Relaxed structures: I4/mmm Rb2HgO2(001) on Fd-3m Ge(100)

1 cell of Rb2HgO2(001) on 1 of Ge(100), with [100] along [011]; the film is strained by −2.1% and −2.1% in the plane and +1.3% along its normal. The learned potential PET-MAD placed the film on the substrate, for up to three pairs of terminations. DFT then relaxed up to 6 Å on each side of the interface, with the rest of the substrate held and the rest of the film rigid, and the same atoms of each slab alone.

The strained slab of I4/mmm Rb2HgO2(001) alone (3 Hg, 6 O and 6 Rb atoms), relaxed in r2SCAN+rVV10:
15
Lattice="4.0008 0 0 0 4.0008 0 0 0 33.6" pbc="T T F"
Rb 3.495 0.019 7.128
O 1.495 2.02 7.618
Hg 1.492 2.017 9.586
O 1.49 2.014 11.554
Rb 3.49 0.014 12.018
Rb 1.49 2.014 14.366
O 3.491 0.014 14.82
Hg 3.491 0.014 16.805
O 3.49 0.014 18.789
Rb 1.49 2.014 19.242
Rb 3.491 0.014 21.59
O 1.49 2.014 22.044
Hg 1.494 2.018 24.012
O 1.498 2.021 25.981
Rb 3.497 0.019 26.524
